Relaxed structures from a DFT study of Mo at the Σ5 (210)[001] symmetric tilt grain boundary in fcc Rh

They can include metastable forms and reference structures, such as a clean host or a free molecule. Learned potentials proposed many of the starting structures, and made any amorphous part.

A bicrystal and its third vector (MoRh149), relaxed in r2SCAN:
150
Lattice="9.5015 -4.2492 -0.0002 0 8.4984 0.0004 0.0001 0.0013 26.2471" pbc="T T T"
Rh 6.651 -1.677 1.143
Rh 0.95 2.573 1.144
Rh 4.751 2.572 1.144
Rh 8.553 2.571 1.144
Rh 2.849 6.82 1.144
Rh 8.552 -3.399 1.787
Rh 2.85 0.85 1.787
Rh 6.651 0.85 1.787
Rh 0.95 5.099 1.79
Rh 4.751 5.099 1.787
Rh 4.75 -0.853 2.695
Rh 8.551 -0.853 2.696
Rh 2.85 3.397 2.696
Rh 6.652 3.397 2.695
Rh 0.95 7.644 2.697
Rh 6.651 -2.575 3.58
Rh 0.95 1.672 3.58
Rh 4.75 1.674 3.58
Rh 8.552 1.673 3.582
Rh 2.85 5.922 3.582
Rh 2.851 -0.009 4.376
Rh 6.651 -0.008 4.375
Rh 0.95 4.238 4.383
Rh 4.75 4.241 4.375
Rh 8.551 4.241 4.376
Rh 4.75 -1.712 5.246
Rh 8.551 -1.713 5.247
Rh 2.851 2.536 5.247
Rh 6.651 2.537 5.246
Rh 0.95 6.787 5.248
Rh 0.95 0.842 6.131
Rh 4.75 0.842 6.128
Rh 8.552 0.841 6.131
Rh 2.85 5.09 6.131
Rh 6.651 5.091 6.128
Rh 2.849 -0.844 6.911
Rh 6.649 -0.843 6.911
Rh 0.95 3.404 6.915
Rh 4.752 3.406 6.911
Rh 8.552 3.405 6.911
Rh 8.551 -2.54 7.795
Rh 2.851 1.709 7.795
Rh 6.652 1.709 7.792
Rh 0.95 5.96 7.796
Rh 4.749 5.958 7.792
Rh 0.95 0.011 8.671
Rh 4.751 0.004 8.658
Rh 8.551 0.007 8.669
Rh 2.85 4.256 8.669
Rh 6.65 4.254 8.658
Rh 6.654 -1.676 9.457
Rh 0.95 2.579 9.451
Rh 4.747 2.573 9.457
Rh 8.554 2.574 9.461
Rh 2.848 6.823 9.461
Rh 8.541 -3.4 10.348
Rh 2.861 0.849 10.348
Rh 6.649 0.851 10.339
Rh 4.753 5.1 10.339
Rh 0.95 5.095 10.355
Rh 4.755 -0.852 11.24
Rh 6.647 3.397 11.241
Rh 8.552 -0.857 11.26
Rh 2.85 3.393 11.26
Rh 0.95 7.642 11.254
Rh 6.646 -2.572 11.892
Rh 0.95 1.657 11.931
Rh 4.755 1.677 11.892
Rh 8.54 1.67 11.895
Rh 2.861 5.919 11.895
Rh 2.879 -0.028 13.097
Rh 6.644 -0.004 13.082
Rh 4.758 4.246 13.083
Rh 8.523 4.222 13.097
Rh 0.95 4.262 13.089
Rh 6.643 -2.561 14.259
Mo 0.95 1.7 14.261
Rh 4.759 1.689 14.26
Rh 8.543 1.686 14.273
Rh 2.86 5.935 14.273
Rh 8.568 -0.853 14.877
Rh 4.76 -0.835 14.929
Rh 2.834 3.396 14.877
Rh 6.642 3.414 14.93
Rh 0.95 7.669 14.875
Rh 8.575 -3.384 15.769
Rh 2.827 0.865 15.769
Rh 6.638 0.883 15.834
Rh 0.95 5.087 15.824
Rh 4.764 5.133 15.834
Rh 6.664 -1.668 16.7
Rh 0.95 2.581 16.689
Rh 4.738 2.581 16.701
Rh 8.551 2.588 16.705
Rh 2.851 6.837 16.705
Rh 0.95 0.021 17.491
Rh 4.772 0.009 17.523
Rh 8.546 0.013 17.498
Rh 2.856 4.262 17.498
Rh 6.631 4.258 17.523
Rh 8.552 -2.533 18.366
Rh 2.85 1.716 18.366
Rh 6.652 1.724 18.376
Rh 0.95 5.97 18.366
Rh 4.75 5.973 18.376
Rh 2.849 -0.828 19.251
Rh 6.657 -0.836 19.256
Rh 0.95 3.422 19.267
Rh 4.746 3.413 19.256
Rh 8.554 3.421 19.251
Rh 0.95 0.859 20.031
Rh 4.752 0.851 20.04
Rh 8.552 0.856 20.034
Rh 2.851 5.105 20.034
Rh 6.651 5.1 20.04
Rh 4.751 -1.698 20.92
Rh 8.546 -1.699 20.915
Rh 2.856 2.55 20.915
Rh 6.651 2.551 20.921
Rh 0.95 6.801 20.917
Rh 2.851 0.006 21.789
Rh 6.652 0.004 21.792
Rh 0.95 4.253 21.787
Rh 4.75 4.254 21.792
Rh 8.551 4.255 21.789
Rh 6.65 -2.564 22.588
Rh 0.95 1.685 22.585
Rh 4.752 1.685 22.588
Rh 8.553 1.688 22.583
Rh 2.849 5.937 22.583
Rh 4.752 -0.84 23.472
Rh 8.551 -0.843 23.468
Rh 2.851 3.406 23.468
Rh 6.65 3.409 23.473
Rh 0.95 7.658 23.469
Rh 8.55 -3.389 24.382
Rh 2.852 0.86 24.382
Rh 6.651 0.861 24.38
Rh 0.95 5.108 24.369
Rh 4.751 5.111 24.38
Rh 6.653 -1.664 25.023
Rh 0.95 2.583 25.021
Rh 4.75 2.585 25.023
Rh 8.553 2.583 25.021
Rh 2.849 6.832 25.021
Rh 0.95 0.012 26.207
Rh 4.748 0.013 26.205
Rh 8.554 0.015 26.204
Rh 2.848 4.265 26.204
Rh 6.654 4.263 26.205

A bicrystal and its third vector (MoRh59), relaxed in r2SCAN:
60
Lattice="5.7009 -4.2492 0.0061 1.9003 4.2492 -0.0042 0.0066 -0.0287 26.2463" pbc="T T T"
Rh 2.853 -1.681 1.148
Rh 6.65 -1.683 1.149
Rh 4.752 -3.404 1.789
Rh 2.85 0.846 1.784
Rh 4.752 -0.857 2.701
Rh 2.851 3.391 2.695
Rh 0.949 1.668 3.579
Rh 4.752 1.67 3.579
Rh 2.851 -0.011 4.374
Rh 6.652 -0.014 4.378
Rh 2.852 2.534 5.245
Rh 4.75 -1.716 5.251
Rh 0.95 0.839 6.129
Rh 4.751 0.839 6.125
Rh 2.854 -0.845 6.912
Rh 6.65 -0.845 6.917
Rh 4.752 -2.545 7.8
Rh 2.851 1.708 7.79
Rh 0.953 0.01 8.668
Rh 4.75 0.001 8.658
Rh 2.85 -1.677 9.457
Rh 6.655 -1.668 9.452
Rh 2.859 0.848 10.338
Rh 4.743 -3.413 10.356
Rh 4.752 -0.866 11.244
Rh 2.851 3.385 11.25
Rh 0.957 1.652 11.929
Rh 4.743 1.683 11.888
Rh 2.884 -0.045 13.118
Rh 6.631 -0.047 13.105
Mo 0.972 1.648 14.266
Rh 4.761 1.625 14.259
Rh 4.779 -0.903 14.911
Rh 2.855 3.361 14.864
Rh 4.788 -3.435 15.774
Rh 2.838 0.821 15.793
Rh 2.864 -1.727 16.695
Rh 6.667 -1.721 16.696
Rh 4.768 -0.063 17.545
Rh 0.965 -0.043 17.504
Rh 4.765 -2.595 18.37
Rh 2.864 1.663 18.365
Rh 2.867 -0.893 19.246
Rh 6.664 -0.882 19.279
Rh 0.968 0.798 20.033
Rh 4.761 0.797 20.04
Rh 4.762 -1.757 20.927
Rh 2.867 2.498 20.912
Rh 2.864 -0.051 21.792
Rh 6.666 -0.053 21.799
Rh 0.963 1.625 22.587
Rh 4.765 1.627 22.588
Rh 4.761 -0.898 23.477
Rh 2.866 3.349 23.467
Rh 4.764 -3.45 24.385
Rh 2.864 0.802 24.378
Rh 2.862 -1.726 25.026
Rh 6.665 -1.726 25.026
Rh 0.964 -0.046 26.199
Rh 4.766 -0.045 26.204
